Relaxed point defects in Hf3ZrO8 (P-1)

Each is one defect in a periodic cell, named by the atoms that it adds and removes. Nearby atoms may have rearranged, and its site needn't be the most stable one. Unless it was free, the lattice is the bulk crystal's, which may come from another functional.

V in place of one Zr atom (Hf24O64VZr7, charge -3, atomic moments summing to 3.5 μB), loosely relaxed in r2SCAN:
96
Lattice="1.7794 10.4583 -0.0022 -9.3587 5.2644 0.0025 -0.8717 -5.2199 10.3862" pbc="T T T"
Hf -5.571 4.167 0.218
Hf -4.675 9.385 0.22
Hf 0.449 9.382 0.239
Hf -0.402 4.156 0.258
O -2.077 0.81 0.888
O -1.213 6.032 0.899
O -6.32 6.054 0.86
O -5.41 11.298 0.86
O -4.438 2.501 1.25
O -8.69 7.743 1.21
O -3.51 7.724 1.238
O -4.011 5.141 1.317
O -9.116 5.167 1.33
O -8.262 10.43 1.326
O -3.103 10.371 1.321
O -7.786 12.995 1.255
O -6.72 3.443 1.726
O -1.627 3.421 1.712
O -0.725 8.641 1.718
O -5.78 8.656 1.682
Hf -0.856 1.569 2.393
Hf 0.018 6.73 2.398
Hf -5.149 6.805 2.365
Hf -4.236 12.001 2.369
V -7.512 8.783 2.731
Zr -8.467 3.749 2.826
Zr -3.354 3.726 2.819
Zr -2.459 8.942 2.815
O -2.622 1.803 3.459
O -6.819 6.982 3.48
O -1.735 7.04 3.472
O -5.948 12.289 3.454
O -0.24 0.13 3.862
O -4.946 2.738 3.946
O 0.128 2.702 3.949
O -4.474 5.374 3.863
O -4.056 7.971 3.931
O 1.075 7.977 3.914
O -3.586 10.604 3.856
O 0.518 5.481 3.977
O -2.168 4.436 4.337
O -6.417 9.681 4.335
O -1.251 9.67 4.324
O -7.281 4.449 4.351
Hf -7.146 11.531 4.92
Hf -3.781 1.094 4.973
Hf -2.905 6.338 4.981
Hf -8.019 6.387 4.953
Hf -1.305 -1.081 5.402
Hf -5.564 4.182 5.408
Hf -0.393 4.154 5.35
Hf -4.738 9.402 5.374
O -7.195 0.839 6.054
O -2.066 0.815 6.051
O -1.221 6.037 6.096
O -6.312 6.06 6.069
O -9.536 2.543 6.435
O -4.409 2.527 6.437
O -8.606 7.795 6.446
O -4.872 -0.097 6.52
O -9.101 5.145 6.524
O -3.981 5.12 6.522
O -3.508 7.765 6.452
O -8.21 10.376 6.547
O -2.502 -1.78 6.904
O -6.732 3.464 6.918
O -1.597 3.455 6.908
O -5.844 8.706 6.943
Zr 0.015 6.758 7.549
Zr -5.994 1.547 7.56
Zr -0.853 1.55 7.559
Zr -5.112 6.788 7.57
Hf -4.212 -1.493 8.005
Hf -3.312 3.731 8.003
Hf -8.454 3.753 8.007
Hf -7.576 8.965 8.021
O -2.601 1.846 8.66
O -7.729 1.857 8.66
O -6.85 7.083 8.677
O -1.704 7.082 8.678
O -0.656 -2.464 9.116
O -5.333 0.141 9.058
O -0.217 0.119 9.057
O -4.899 2.772 9.122
O -4.424 5.377 9.051
O 0.677 5.356 9.065
O -3.989 8.016 9.142
O 0.213 2.758 9.155
O -3.009 -0.771 9.498
O -7.258 4.468 9.497
O -2.124 4.453 9.505
O -6.372 9.694 9.509
Hf -8.908 1.145 10.169
Hf -3.759 1.109 10.165
Hf -8.028 6.342 10.205
Hf -2.872 6.343 10.173

V in place of one Zr atom (Hf24O64VZr7, charge -2, atomic moments summing to 2.7 μB), loosely relaxed in r2SCAN:
96
Lattice="1.7794 10.4583 -0.0022 -9.3587 5.2644 0.0025 -0.8717 -5.2199 10.3862" pbc="T T T"
Hf -5.57 4.17 0.215
Hf -4.678 9.384 0.218
Hf 0.448 9.382 0.234
Hf -0.404 4.156 0.259
O -2.084 0.802 0.9
O -1.219 6.024 0.908
O -6.324 6.051 0.871
O -5.413 11.29 0.867
O -8.699 7.74 1.209
O -3.505 7.726 1.239
O -4.449 2.503 1.253
O -4.016 5.137 1.322
O -9.123 5.161 1.333
O -8.26 10.434 1.321
O -3.102 10.369 1.318
O -7.778 13.002 1.259
O -6.733 3.435 1.71
O -1.638 3.415 1.703
O -0.727 8.633 1.708
O -5.779 8.655 1.68
Hf -0.854 1.569 2.396
Hf 0.018 6.729 2.394
Hf -5.149 6.807 2.366
Hf -4.24 11.998 2.365
V -7.507 8.788 2.73
Zr -3.346 3.73 2.822
Zr -8.459 3.754 2.822
Zr -2.456 8.942 2.807
O -2.614 1.811 3.471
O -6.812 6.992 3.493
O -1.724 7.047 3.482
O -5.935 12.299 3.467
O -0.238 0.125 3.862
O -4.938 2.746 3.941
O -4.473 5.374 3.866
O -4.04 7.976 3.938
O 1.1 7.988 3.914
O -3.58 10.606 3.853
O 0.123 2.694 3.958
O 0.521 5.484 3.976
O -2.159 4.443 4.327
O -7.277 4.456 4.34
O -6.411 9.687 4.326
O -1.251 9.672 4.315
Hf -8.018 6.389 4.95
Hf -7.143 11.528 4.919
Hf -3.786 1.098 4.968
Hf -2.899 6.335 4.977
Hf -1.309 -1.083 5.402
Hf -5.56 4.177 5.408
Hf -0.39 4.153 5.353
Hf -4.742 9.404 5.375
O -7.201 0.833 6.063
O -2.074 0.807 6.064
O -1.22 6.035 6.104
O -6.31 6.058 6.079
O -9.546 2.542 6.429
O -4.409 2.525 6.44
O -3.536 7.749 6.45
O -4.871 -0.1 6.519
O -9.104 5.147 6.521
O -3.987 5.119 6.523
O -8.627 7.778 6.459
O -8.215 10.371 6.549
O -2.515 -1.786 6.891
O -1.611 3.441 6.893
O -6.74 3.457 6.903
O -5.859 8.695 6.929
Zr -5.999 1.545 7.557
Zr -0.868 1.544 7.556
Zr -5.119 6.784 7.575
Zr 0.015 6.758 7.552
Hf -4.215 -1.495 8.008
Hf -8.455 3.749 8.006
Hf -3.309 3.734 8.003
Hf -7.57 8.971 8.024
O -7.722 1.862 8.668
O -2.584 1.853 8.678
O -6.838 7.093 8.691
O -1.701 7.089 8.684
O -0.211 0.127 9.049
O -4.42 5.382 9.05
O -0.655 -2.461 9.117
O -5.334 0.143 9.057
O -4.883 2.774 9.12
O 0.221 2.756 9.146
O 0.676 5.359 9.068
O -3.999 8.013 9.139
O -3.007 -0.767 9.489
O -7.255 4.473 9.486
O -2.119 4.461 9.495
O -6.368 9.704 9.502
Hf -8.906 1.146 10.169
Hf -3.76 1.105 10.169
Hf -8.028 6.343 10.209
Hf -2.869 6.346 10.175

V in place of one Zr atom (Hf48O128VZr15, charge +1), relaxed in r2SCAN:
192
Lattice="-8.469 10.4936 0.0014 -10.2303 0.0445 10.3886 10.2664 -0.026 10.3815" pbc="T T T"
O -3.997 5.134 1.329
O -8.238 10.367 1.325
O -1.63 3.399 1.704
O -5.845 8.653 1.703
Hf -0.867 1.542 2.351
Hf -5.118 6.773 2.373
Zr -3.336 3.719 2.822
Zr -7.568 8.979 2.812
O -2.564 1.831 3.505
O -6.821 7.072 3.49
O 0.336 2.844 3.846
O -0.227 0.183 3.872
O -4.925 2.745 3.94
O -4.466 5.379 3.87
O -9.152 8.013 3.942
O -4.031 7.98 3.939
O -7.269 4.467 4.327
O -2.131 4.453 4.318
O -11.497 9.714 4.321
O -6.354 9.748 4.28
Hf -3.78 1.109 4.971
Hf 1.34 1.119 4.968
Hf -2.892 6.338 4.98
Hf -8.014 6.361 4.977
Hf -5.555 4.171 5.413
Hf -0.413 4.173 5.389
Hf -9.789 9.424 5.417
Hf -4.67 9.402 5.405
O 3.06 0.816 6.031
O -2.075 0.809 6.072
O -1.169 6.047 6.063
O -6.305 6.062 6.071
O -4.41 2.531 6.446
O 0.692 2.523 6.406
O -3.523 7.763 6.447
O -3.976 5.135 6.534
O 1.164 5.118 6.522
O -9.104 5.151 6.546
O -8.644 7.78 6.452
O -13.337 10.386 6.526
O -8.199 10.389 6.516
O -3.097 10.363 6.516
O 3.48 3.417 6.849
O -6.739 3.467 6.913
O -1.613 3.454 6.902
O -10.972 8.704 6.912
O -5.861 8.697 6.896
O -0.729 8.682 6.911
Zr -5.999 1.55 7.565
Zr -0.882 1.542 7.565
Zr 4.248 1.517 7.566
Zr -10.226 6.796 7.587
Zr -5.107 6.786 7.569
Zr 0.008 6.766 7.58
Hf -8.449 3.742 8.015
Hf -3.319 3.727 8.007
Hf 1.799 3.717 8.009
Hf -12.685 8.989 8.012
Hf -7.568 8.986 8.011
Hf -2.439 8.962 8.013
O -2.6 1.846 8.68
O 2.523 1.829 8.658
O -7.714 1.864 8.679
O -11.941 7.111 8.694
O -6.83 7.095 8.691
O -1.712 7.077 8.68
O -5.334 0.14 9.062
O -0.215 0.126 9.057
O 4.912 0.105 9.055
O 5.354 2.74 9.123
O -10.012 2.788 9.123
O -4.889 2.774 9.137
O 0.235 2.76 9.122
O -9.545 5.384 9.117
O -4.466 5.362 9.083
O 0.681 5.35 9.059
O -14.248 8.027 9.133
O -9.121 8.022 9.142
O -4.006 8 9.134
O 1.127 7.983 9.13
O 3.007 4.439 9.478
O -12.349 4.477 9.525
O -7.252 4.46 9.521
O -2.135 4.462 9.497
O -16.602 9.73 9.497
O -11.497 9.727 9.501
O -6.366 9.706 9.492
O -1.243 9.685 9.499
Hf -8.896 1.129 10.169
Hf -3.783 1.113 10.17
Hf 1.349 1.094 10.165
Hf 6.478 1.075 10.172
Hf -2.881 6.343 10.179
Hf 2.244 6.321 10.171
Hf -13.097 6.357 10.188
Hf -7.981 6.36 10.176
Hf -10.625 4.147 10.649
Hf 4.706 4.137 10.599
Hf -5.55 4.19 10.585
Hf -0.429 4.154 10.596
Hf -14.901 9.426 10.595
Hf -9.797 9.409 10.602
Hf -4.664 9.401 10.599
Hf 0.465 9.38 10.598
O -7.19 0.834 11.28
O -2.088 0.808 11.281
O 3.049 0.79 11.27
O 8.183 0.77 11.276
O -11.355 6.047 11.285
O -6.293 6.044 11.285
O -1.179 6.036 11.278
O 3.949 6.018 11.27
O -9.562 2.494 11.609
O -4.536 2.538 11.646
O 0.68 2.488 11.632
O 5.819 2.474 11.633
O -3.544 7.739 11.641
O 1.588 7.718 11.635
O -13.77 7.767 11.64
O -3.991 5.14 11.719
O 1.135 5.121 11.707
O -8.669 7.706 11.652
O -13.346 10.41 11.713
O -8.236 10.376 11.705
O -3.102 10.372 11.706
O -9.051 5.011 11.898
O -1.622 3.415 12.082
O 3.52 3.402 12.086
O -0.711 8.645 12.091
O -10.949 8.669 12.103
O -5.845 8.658 12.09
O -6.894 3.484 12.165
Hf -6.009 1.538 12.766
Hf -0.88 1.536 12.757
Hf 4.249 1.52 12.755
Hf -10.218 6.77 12.796
Hf -5.106 6.789 12.772
Hf 0.022 6.768 12.758
Zr -3.323 3.74 13.206
Zr 1.803 3.717 13.201
Zr -12.672 8.991 13.196
Zr -7.557 8.98 13.202
Zr -2.43 8.965 13.199
V -8.318 3.749 13.273
O -7.744 1.945 13.817
O -2.605 1.826 13.853
O 2.542 1.807 13.861
O -11.932 7.084 13.874
O -6.818 7.061 13.88
O -1.686 7.051 13.867
O -0.226 0.144 14.244
O 4.907 0.122 14.243
O -5.358 0.169 14.238
O 0.205 2.743 14.32
O -4.945 2.765 14.319
O -9.559 5.426 14.3
O -4.466 5.38 14.258
O 0.673 5.377 14.253
O -9.146 8.016 14.336
O -4.019 7.983 14.325
O -7.325 4.415 14.56
O -2.133 4.454 14.712
O -11.498 9.725 14.712
O -6.364 9.702 14.702
Hf -3.769 1.117 15.359
Hf 1.356 1.101 15.354
Hf -8.035 6.41 15.376
Hf -2.867 6.351 15.36
Hf -5.491 4.162 15.817
Hf -0.409 4.165 15.8
Hf -9.782 9.441 15.803
Hf -4.647 9.408 15.793
O -2.057 0.834 16.445
O 3.068 0.8 16.447
O -6.308 6.015 16.416
O -1.163 6.054 16.457
O -4.392 2.549 16.825
O 0.736 2.526 16.826
O -8.633 7.795 16.831
O -3.508 7.756 16.832
O -3.966 5.125 16.91
O -8.197 10.389 16.909
O -1.595 3.458 17.294
O -5.844 8.68 17.275
Zr -5.101 6.781 17.95
Zr -0.851 1.546 17.958
Hf -3.281 3.74 18.424
Hf -7.538 8.989 18.401
O -2.577 1.854 19.064
O -6.816 7.094 19.052
O -0.189 0.129 19.445
O -4.399 5.38 19.448

V in place of one Zr atom (Hf48O128VZr15, charge -1, atomic moments summing to 1.9 μB), relaxed in r2SCAN:
192
Lattice="-8.469 10.4936 0.0014 -10.2303 0.0445 10.3886 10.2664 -0.026 10.3815" pbc="T T T"
O -4.012 5.134 1.326
O -8.237 10.382 1.328
O -1.636 3.408 1.703
O -5.857 8.655 1.706
Hf -0.863 1.554 2.383
Hf -5.124 6.777 2.375
Zr -3.34 3.722 2.819
Zr -7.575 8.975 2.82
O -2.602 1.811 3.481
O -6.831 7.064 3.486
O -0.239 0.125 3.866
O -4.935 2.746 3.942
O 0.183 2.718 3.924
O -4.478 5.38 3.864
O -9.163 7.993 3.943
O -4.039 7.98 3.937
O -2.156 4.442 4.326
O -7.271 4.464 4.322
O -11.506 9.708 4.328
O -6.371 9.713 4.307
Hf -3.784 1.109 4.973
Hf 1.341 1.121 4.956
Hf -2.89 6.337 4.973
Hf -8.02 6.354 4.976
Hf -0.407 4.144 5.372
Hf -5.555 4.171 5.413
Hf -9.787 9.42 5.416
Hf -4.667 9.407 5.408
O -2.076 0.812 6.066
O 3.056 0.802 6.063
O -1.179 6.045 6.056
O -6.31 6.059 6.065
O -4.413 2.531 6.447
O 0.715 2.514 6.445
O -8.646 7.777 6.447
O -3.525 7.76 6.447
O -9.102 5.146 6.525
O -3.983 5.127 6.525
O 1.145 5.104 6.526
O -13.338 10.392 6.528
O -8.217 10.377 6.528
O -3.087 10.354 6.523
O -1.617 3.446 6.9
O 3.505 3.428 6.917
O -6.745 3.463 6.903
O -10.977 8.712 6.912
O -5.858 8.696 6.903
O -0.729 8.675 6.904
Zr -0.878 1.541 7.565
Zr 4.251 1.518 7.567
Zr -5.999 1.555 7.574
Zr -10.232 6.8 7.575
Zr -5.116 6.782 7.574
Zr 0.017 6.758 7.556
Hf -8.451 3.75 8.018
Hf -3.323 3.729 8.013
Hf 1.797 3.714 8.009
Hf -12.686 8.994 8.018
Hf -7.563 8.977 8.016
Hf -2.435 8.956 8.011
O -2.599 1.848 8.682
O 2.528 1.831 8.681
O -7.719 1.868 8.682
O -11.953 7.114 8.682
O -6.836 7.097 8.679
O -1.708 7.076 8.676
O -5.337 0.142 9.062
O -0.21 0.127 9.062
O 4.918 0.106 9.061
O 5.359 2.742 9.135
O -10.014 2.793 9.135
O -4.896 2.773 9.139
O 0.23 2.758 9.134
O -9.569 5.389 9.062
O -4.439 5.374 9.058
O 0.68 5.356 9.062
O -14.25 8.038 9.135
O -9.134 8.022 9.139
O -4.005 8.005 9.134
O 1.122 7.987 9.133
O 2.993 4.443 9.498
O -12.37 4.492 9.498
O -7.253 4.48 9.489
O -2.125 4.459 9.496
O -16.614 9.738 9.5
O -11.493 9.724 9.501
O -6.363 9.707 9.497
O -1.238 9.686 9.497
Hf -8.899 1.142 10.183
Hf -3.782 1.116 10.179
Hf 1.35 1.096 10.169
Hf 6.483 1.079 10.171
Hf -8.016 6.35 10.196
Hf -2.887 6.339 10.169
Hf 2.24 6.328 10.169
Hf -13.122 6.366 10.175
Hf 4.697 4.138 10.597
Hf -10.64 4.187 10.639
Hf -5.58 4.167 10.628
Hf -0.425 4.157 10.598
Hf -14.911 9.438 10.604
Hf -9.79 9.418 10.606
Hf -4.658 9.404 10.6
Hf 0.465 9.39 10.601
O -7.2 0.824 11.279
O -2.073 0.812 11.278
O 3.055 0.794 11.273
O 8.183 0.776 11.271
O -1.18 6.038 11.274
O 3.941 6.022 11.275
O -11.43 6.069 11.285
O -6.29 6.07 11.262
O -9.55 2.537 11.638
O -4.442 2.516 11.644
O 0.696 2.495 11.637
O 5.813 2.474 11.634
O -3.537 7.741 11.636
O 1.583 7.725 11.637
O -13.79 7.772 11.639
O -8.66 7.766 11.642
O -3.986 5.142 11.711
O 1.135 5.128 11.711
O -9.1 5.167 11.724
O -13.351 10.408 11.709
O -8.225 10.394 11.71
O -3.099 10.373 11.712
O -1.6 3.419 12.09
O 3.52 3.403 12.091
O -6.757 3.457 12.108
O -0.713 8.648 12.093
O -10.959 8.678 12.092
O -5.831 8.673 12.092
Hf -0.873 1.538 12.759
Hf 4.251 1.52 12.756
Hf -6.034 1.595 12.769
Hf -10.212 6.769 12.767
Hf -5.107 6.783 12.757
Hf 0.016 6.768 12.757
V -8.449 3.697 13.206
Zr -3.325 3.734 13.201
Zr 1.801 3.716 13.2
Zr -12.677 8.998 13.198
Zr -7.556 8.978 13.203
Zr -2.433 8.961 13.204
O -2.573 1.822 13.867
O 2.543 1.805 13.863
O -7.713 1.897 13.881
O -11.943 7.08 13.864
O -6.802 7.085 13.862
O -1.689 7.05 13.865
O -0.221 0.136 14.248
O 4.903 0.123 14.245
O -9.591 5.378 14.248
O -4.446 5.39 14.244
O 0.669 5.369 14.246
O -5.347 0.165 14.252
O 0.214 2.738 14.324
O -4.897 2.756 14.325
O -9.146 7.994 14.318
O -4.018 7.987 14.328
O -7.259 4.47 14.684
O -2.121 4.456 14.704
O -11.485 9.716 14.708
O -6.358 9.707 14.708
Hf -8.001 6.317 15.321
Hf -3.768 1.116 15.359
Hf 1.357 1.097 15.359
Hf -2.879 6.341 15.362
Hf -5.582 4.179 15.769
Hf -0.414 4.161 15.797
Hf -9.77 9.416 15.797
Hf -4.648 9.409 15.799
O -2.05 0.819 16.449
O 3.07 0.806 16.448
O -6.293 6.067 16.447
O -1.163 6.05 16.451
O -4.398 2.532 16.832
O 0.73 2.519 16.829
O -8.633 7.779 16.827
O -3.504 7.766 16.83
O -3.962 5.14 16.905
O -8.192 10.381 16.908
O -1.601 3.454 17.287
O -5.833 8.7 17.292
Zr -5.094 6.783 17.949
Zr -0.858 1.542 17.955
Hf -3.307 3.745 18.397
Hf -7.544 8.983 18.397
O -2.581 1.855 19.058
O -6.813 7.101 19.064
O -0.193 0.135 19.447
O -4.427 5.378 19.447

V in place of one Zr atom (Hf48O128VZr15, atomic moments summing to 0.9 μB), relaxed in r2SCAN:
192
Lattice="-8.469 10.4936 0.0014 -10.2303 0.0445 10.3886 10.2664 -0.026 10.3815" pbc="T T T"
O -4.004 5.131 1.325
O -8.236 10.378 1.328
O -1.624 3.406 1.705
O -5.85 8.652 1.703
Hf -0.857 1.553 2.37
Hf -5.119 6.775 2.374
Zr -3.333 3.721 2.82
Zr -7.569 8.978 2.815
O -2.575 1.824 3.497
O -6.825 7.069 3.487
O -0.229 0.155 3.871
O -4.926 2.744 3.94
O 0.281 2.778 3.891
O -4.469 5.379 3.865
O -9.156 8.004 3.941
O -4.032 7.979 3.938
O -2.139 4.447 4.322
O -7.268 4.466 4.322
O -11.5 9.711 4.324
O -6.358 9.733 4.291
Hf -3.779 1.109 4.972
Hf 1.342 1.115 4.97
Hf -2.889 6.338 4.974
Hf -8.016 6.357 4.977
Hf -5.553 4.171 5.412
Hf -0.409 4.155 5.384
Hf -9.787 9.421 5.417
Hf -4.665 9.403 5.407
O 3.061 0.807 6.05
O -2.074 0.811 6.07
O -1.169 6.045 6.055
O -6.307 6.06 6.068
O -4.411 2.53 6.448
O 0.704 2.514 6.43
O -8.645 7.778 6.45
O -3.524 7.76 6.447
O -9.103 5.147 6.53
O -3.978 5.131 6.529
O 1.154 5.109 6.521
O -13.338 10.389 6.526
O -8.208 10.382 6.524
O -3.089 10.358 6.521
O 3.49 3.423 6.876
O -6.743 3.461 6.903
O -1.615 3.451 6.901
O -10.975 8.709 6.911
O -5.858 8.696 6.898
O -0.729 8.676 6.907
Zr -0.881 1.541 7.569
Zr 4.251 1.517 7.565
Zr -5.999 1.553 7.571
Zr -10.23 6.797 7.579
Zr -5.116 6.783 7.575
Zr 0.014 6.761 7.567
Hf -8.449 3.746 8.015
Hf -3.324 3.73 8.012
Hf 1.796 3.716 8.009
Hf -12.686 8.991 8.015
Hf -7.563 8.978 8.016
Hf -2.436 8.958 8.013
O -2.601 1.848 8.683
O 2.527 1.832 8.67
O -7.714 1.867 8.685
O -11.948 7.113 8.686
O -6.833 7.098 8.689
O -1.709 7.075 8.677
O -5.336 0.141 9.063
O -0.212 0.126 9.062
O 4.916 0.107 9.058
O 5.358 2.74 9.128
O -10.01 2.788 9.137
O -4.897 2.778 9.142
O 0.234 2.76 9.129
O -9.559 5.387 9.079
O -4.454 5.366 9.072
O 0.681 5.352 9.06
O -14.251 8.031 9.132
O -9.13 8.021 9.142
O -4.004 8.002 9.135
O 1.125 7.985 9.131
O 2.999 4.441 9.486
O -12.357 4.485 9.51
O -7.247 4.478 9.49
O -2.129 4.46 9.496
O -16.608 9.736 9.499
O -11.495 9.727 9.501
O -6.362 9.708 9.495
O -1.238 9.686 9.498
Hf -8.894 1.139 10.183
Hf -3.785 1.115 10.175
Hf 1.35 1.095 10.167
Hf 6.484 1.076 10.173
Hf -2.886 6.339 10.173
Hf 2.243 6.325 10.169
Hf -13.11 6.361 10.178
Hf -8.011 6.351 10.195
Hf 4.701 4.136 10.596
Hf -5.579 4.179 10.612
Hf -0.428 4.155 10.598
Hf -14.905 9.43 10.599
Hf -9.793 9.416 10.604
Hf -4.66 9.402 10.599
Hf 0.466 9.387 10.6
Hf -10.619 4.174 10.65
O -7.193 0.826 11.288
O -2.083 0.811 11.28
O 3.053 0.792 11.272
O 8.19 0.777 11.274
O -1.181 6.037 11.276
O 3.947 6.02 11.271
O -11.397 6.062 11.283
O -6.294 6.059 11.273
O -9.537 2.525 11.642
O -4.498 2.528 11.648
O 0.689 2.493 11.634
O 5.819 2.474 11.635
O -3.54 7.739 11.638
O 1.587 7.723 11.635
O -13.78 7.769 11.638
O -8.661 7.751 11.644
O -3.993 5.139 11.715
O 1.135 5.126 11.707
O -13.348 10.408 11.711
O -8.229 10.389 11.71
O -3.099 10.372 11.71
O -9.057 5.118 11.772
O -1.613 3.416 12.086
O 3.522 3.402 12.087
O -6.846 3.463 12.12
O -0.711 8.647 12.091
O -10.954 8.672 12.095
O -5.837 8.665 12.092
Hf -0.876 1.537 12.757
Hf 4.251 1.52 12.756
Hf -6.018 1.565 12.767
Hf -10.206 6.765 12.771
Hf -5.106 6.786 12.762
Hf 0.018 6.769 12.757
Zr -3.325 3.736 13.203
Zr 1.803 3.716 13.199
Zr -12.671 8.991 13.197
Zr -7.558 8.977 13.201
Zr -2.43 8.963 13.201
V -8.353 3.709 13.273
O -2.588 1.823 13.859
O 2.543 1.805 13.863
O -7.708 1.929 13.868
O -1.689 7.05 13.866
O -11.931 7.079 13.867
O -6.811 7.065 13.87
O -0.223 0.138 14.247
O 4.906 0.122 14.245
O -5.352 0.168 14.243
O 0.671 5.373 14.248
O 0.211 2.74 14.322
O -4.921 2.763 14.323
O -9.564 5.389 14.256
O -4.466 5.382 14.251
O -9.144 7.999 14.329
O -4.018 7.983 14.325
O -7.313 4.431 14.637
O -2.13 4.455 14.706
O -11.489 9.72 14.71
O -6.361 9.702 14.704
Hf -8.024 6.363 15.343
Hf -3.769 1.115 15.357
Hf 1.357 1.097 15.358
Hf -2.876 6.343 15.359
Hf -5.537 4.162 15.792
Hf -0.414 4.162 15.796
Hf -9.774 9.426 15.801
Hf -4.648 9.406 15.796
O -2.055 0.824 16.447
O 3.069 0.8 16.45
O -6.304 6.032 16.423
O -1.166 6.05 16.453
O -4.399 2.544 16.823
O 0.732 2.521 16.829
O -8.631 7.782 16.826
O -3.508 7.759 16.83
O -3.972 5.126 16.901
O -8.194 10.382 16.91
O -1.598 3.454 17.29
O -5.84 8.686 17.282
Zr -5.1 6.778 17.944
Zr -0.854 1.543 17.956
Hf -3.292 3.744 18.41
Hf -7.54 8.985 18.399
O -2.579 1.854 19.06
O -6.815 7.096 19.056
O -0.188 0.134 19.448
O -4.414 5.378 19.444

V in place of one Zr atom (Hf24O64VZr7, charge +1), loosely relaxed in HSE06:
96
Lattice="1.7794 10.4583 -0.0022 -9.3587 5.2644 0.0025 -0.8717 -5.2199 10.3862" pbc="T T T"
Hf -5.567 4.163 0.21
Hf -4.674 9.409 0.19
Hf 0.428 9.351 0.214
Hf -0.4 4.103 0.262
O -2.094 0.771 0.904
O -6.329 6.041 0.903
O -1.154 5.991 0.91
O -5.428 11.25 0.898
O -8.719 7.692 1.204
O -4.458 2.5 1.254
O -9.146 5.104 1.32
O -4.01 5.138 1.329
O -3.677 7.756 1.254
O -3.125 10.355 1.328
O -7.818 12.912 1.255
O -8.196 10.212 1.524
O -6.763 3.405 1.683
O -1.646 3.38 1.688
O -0.755 8.604 1.693
O -6.049 8.698 1.786
Hf -0.87 1.537 2.343
Hf 0.003 6.725 2.402
Hf -5.136 6.761 2.38
Hf -4.24 12.009 2.378
Zr -8.455 3.748 2.812
Zr -3.329 3.717 2.814
Zr -2.442 8.956 2.817
V -7.432 8.973 2.896
O -6.866 7.191 3.441
O -2.56 1.847 3.51
O -1.719 7.061 3.485
O -5.936 12.31 3.506
O 0.358 2.859 3.834
O -0.219 0.192 3.876
O -4.914 2.755 3.932
O -4.476 5.393 3.854
O 0.672 5.4 3.918
O -4.058 7.99 3.929
O 1.098 8.001 3.935
O -3.587 10.606 3.869
O -6.462 9.643 4.146
O -7.24 4.536 4.26
O -2.137 4.466 4.306
O -1.254 9.698 4.305
Hf -3.773 1.121 4.964
Hf -2.89 6.33 4.972
Hf -8.019 6.388 4.967
Hf -7.168 11.641 4.984
Hf -1.334 -1.048 5.423
Hf -5.566 4.175 5.405
Hf -0.414 4.176 5.388
Hf -4.617 9.381 5.43
O -7.229 0.759 6.031
O -2.088 0.807 6.091
O -1.185 6.033 6.07
O -6.315 6.058 6.053
O -4.435 2.519 6.444
O -9.551 2.561 6.439
O -8.678 7.784 6.408
O -3.534 7.764 6.438
O -4.891 -0.117 6.524
O -4.001 5.13 6.527
O -9.11 5.164 6.54
O -8.207 10.385 6.521
O -5.886 8.657 6.837
O -2.514 -1.793 6.901
O -6.771 3.434 6.865
O -1.622 3.433 6.892
Zr -6.017 1.546 7.555
Zr -0.879 1.547 7.58
Zr -5.114 6.783 7.561
Zr 0.006 6.766 7.575
Hf -4.193 -1.498 8.039
Hf -8.454 3.747 8.016
Hf -3.321 3.716 8.005
Hf -7.56 8.987 8.007
O -7.713 1.87 8.67
O -2.581 1.854 8.699
O -6.825 7.098 8.68
O -1.701 7.083 8.687
O -0.649 -2.473 9.107
O -5.309 0.146 9.06
O -0.183 0.125 9.114
O -4.886 2.766 9.124
O 0.252 2.759 9.118
O 0.685 5.35 9.055
O -4.464 5.358 9.079
O -4 7.998 9.122
O -2.998 -0.769 9.515
O -7.241 4.468 9.5
O -2.135 4.467 9.487
O -6.342 9.708 9.466
Hf -8.898 1.124 10.161
Hf -3.752 1.09 10.177
Hf -2.878 6.334 10.177
Hf -7.98 6.355 10.167
